Relaxed structures: P6/mmm YB2(11-20) on Pbca PdSe2(001)

3 cells of YB2(11-20) on 2 of PdSe2(001), with [1-100] along [100]; the film is strained by +1.9% and +1.2% in the plane and −0.4% along its normal. The learned potential PET-MAD placed the film on the substrate, for up to three pairs of terminations. DFT then relaxed up to 6 Å on each side of the interface, with the rest of the substrate held and the rest of the film rigid, and the same atoms of each slab alone.

The interface (42 B, 24 Pd, 48 Se and 21 Y atoms), relaxed in r2SCAN+rVV10:
135
Lattice="5.7768 0 0 0 11.8019 0 0 0 46.08" pbc="T T F"
Se 3.528 2.279 6.789
Se 5.144 5.23 6.79
Se 3.528 8.18 6.789
Se 5.144 11.131 6.79
Pd 2.916 0.036 7.575
Pd 5.754 2.988 7.579
Pd 2.916 5.937 7.575
Pd 5.754 8.889 7.579
Se 0.643 0.716 8.234
Se 2.252 3.667 8.234
Se 0.643 6.617 8.234
Se 2.252 9.568 8.234
Se 3.531 0.692 10.6
Se 5.135 3.641 10.601
Se 3.531 6.592 10.6
Se 5.135 9.542 10.601
Pd 0 0 11.305
Pd 2.888 2.95 11.305
Pd 0 5.901 11.305
Pd 2.888 8.851 11.305
Se 0.646 2.25 12.027
Se 2.242 5.2 12.027
Se 0.646 8.151 12.027
Se 2.242 11.101 12.027
Se 3.534 2.25 14.456
Se 5.131 5.2 14.456
Se 3.534 8.151 14.456
Se 5.131 11.101 14.456
Pd 2.888 0 15.178
Pd 0 2.95 15.178
Pd 2.888 5.901 15.178
Pd 0 8.851 15.178
Se 0.646 0.701 15.9
Se 2.242 3.651 15.9
Se 0.646 6.601 15.9
Se 2.242 9.552 15.9
Se 3.534 0.701 18.328
Se 5.131 3.651 18.328
Se 3.534 6.601 18.328
Se 5.131 9.552 18.328
Pd 0 0 19.05
Pd 2.888 2.95 19.05
Pd 0 5.901 19.05
Pd 2.888 8.851 19.05
Se 0.646 2.25 19.772
Se 2.242 5.2 19.772
Se 0.646 8.151 19.772
Se 2.242 11.101 19.772
Se 3.534 2.25 22.201
Se 5.131 5.2 22.201
Se 3.534 8.151 22.201
Se 5.131 11.101 22.201
Pd 2.888 0 22.923
Pd 0 2.95 22.923
Pd 2.888 5.901 22.923
Pd 0 8.851 22.923
Se 0.631 0.7 23.645
Se 0.673 6.598 23.622
Se 2.226 9.541 23.628
Se 2.226 3.656 23.664
Se 3.429 0.675 25.69
Se 5.052 9.554 25.892
Se 4.199 7.105 25.965
Se 5.173 3.523 26.152
Pd 2.769 2.971 26.286
Pd 5.555 0.166 26.686
Pd 2.916 8.948 26.902
Se 2.058 11.172 27.22
Pd 0.003 5.541 27.432
Se 2.527 5.101 27.558
Se 0.981 7.865 28.066
Se 1.201 2.192 28.225
Y 4.165 2.973 28.961
Y 4.024 7.029 29.071
Y 4.156 10.875 29.063
B 0.316 4.99 29.549
B 2.088 4.953 29.564
B 0.359 8.971 29.644
B 0.342 0.925 29.68
B 2.063 0.99 29.672
B 2.08 8.961 29.659
B 3.163 4.956 30.916
B 5.006 4.953 30.881
B 3.179 1.015 30.959
B 5.008 1.033 30.968
Y 1.209 3.012 30.995
Y 1.21 6.931 30.975
B 3.185 8.873 30.955
B 5.029 8.888 30.958
Y 1.216 10.85 31.032
B 0.233 1.032 32.623
B 2.185 1.016 32.627
Y 4.101 3.006 32.563
B 0.257 4.954 32.602
B 2.179 4.96 32.592
Y 4.104 6.905 32.572
B 0.231 8.885 32.619
B 2.187 8.876 32.624
Y 4.093 10.861 32.576
B 3.127 1.02 34.221
B 5.067 1.021 34.22
Y 1.208 2.987 34.22
B 3.127 4.954 34.221
B 5.067 4.955 34.22
Y 1.208 6.922 34.22
B 3.127 8.888 34.221
B 5.067 8.889 34.22
Y 1.208 10.855 34.22
B 0.245 1.021 35.831
B 2.173 1.02 35.828
B 0.245 4.955 35.831
B 2.173 4.954 35.828
B 0.245 8.889 35.831
B 2.173 8.888 35.828
Y 4.098 2.988 35.891
Y 4.098 6.922 35.891
Y 4.098 10.856 35.891
B 3.174 1.018 37.545
B 5.026 1.021 37.543
Y 1.209 2.987 37.472
B 3.174 4.952 37.545
B 5.026 4.955 37.543
Y 1.209 6.921 37.472
B 3.174 8.886 37.545
B 5.026 8.889 37.543
Y 1.209 10.855 37.472
B 0.377 1.02 38.889
B 2.04 1.024 38.884
B 0.377 4.954 38.889
B 2.04 4.958 38.884
B 0.377 8.888 38.889
B 2.04 8.892 38.884
Y 4.102 2.991 39.299
Y 4.102 6.925 39.299
Y 4.102 10.859 39.299

The strained slab of P6/mmm YB2(11-20) alone (42 B and 21 Y atoms), relaxed in r2SCAN+rVV10:
63
Lattice="5.7768 0 0 0 11.8019 0 0 0 24" pbc="T T F"
Y 4.049 3.027 6.982
Y 4.049 6.96 6.982
Y 4.05 10.894 6.982
B 0.344 1.058 7.374
B 1.976 1.058 7.375
B 0.344 4.992 7.375
B 1.976 4.992 7.375
B 0.344 8.926 7.374
B 1.976 8.926 7.375
B 3.122 1.058 8.695
B 4.976 1.059 8.696
B 3.122 4.992 8.696
B 4.976 4.993 8.697
B 3.122 8.926 8.696
B 4.976 8.927 8.696
Y 1.16 3.025 8.775
Y 1.16 6.959 8.775
Y 1.16 10.893 8.775
B 0.197 1.058 10.402
B 2.123 1.059 10.402
Y 4.048 3.025 10.355
B 0.197 4.992 10.402
B 2.123 4.992 10.402
Y 4.048 6.96 10.355
B 0.197 8.926 10.402
B 2.123 8.927 10.402
Y 4.048 10.893 10.355
B 3.079 1.058 12.001
B 5.019 1.059 12
Y 1.159 3.025 12
B 3.079 4.992 12.001
B 5.019 4.993 12
Y 1.159 6.959 12
B 3.079 8.926 12.001
B 5.019 8.927 12
Y 1.159 10.893 12
B 0.196 1.059 13.611
B 2.124 1.058 13.608
B 0.196 4.993 13.611
B 2.124 4.992 13.608
B 0.196 8.927 13.611
B 2.124 8.926 13.608
Y 4.049 3.026 13.67
Y 4.049 6.96 13.67
Y 4.049 10.894 13.67
B 3.125 1.056 15.325
B 4.977 1.059 15.323
Y 1.16 3.025 15.252
B 3.125 4.99 15.325
B 4.977 4.993 15.323
Y 1.16 6.959 15.252
B 3.125 8.924 15.325
B 4.977 8.927 15.323
Y 1.16 10.893 15.252
B 0.328 1.058 16.668
B 1.991 1.062 16.663
B 0.328 4.992 16.668
B 1.991 4.995 16.663
B 0.328 8.926 16.668
B 1.991 8.93 16.663
Y 4.053 3.029 17.078
Y 4.053 6.963 17.078
Y 4.053 10.897 17.078
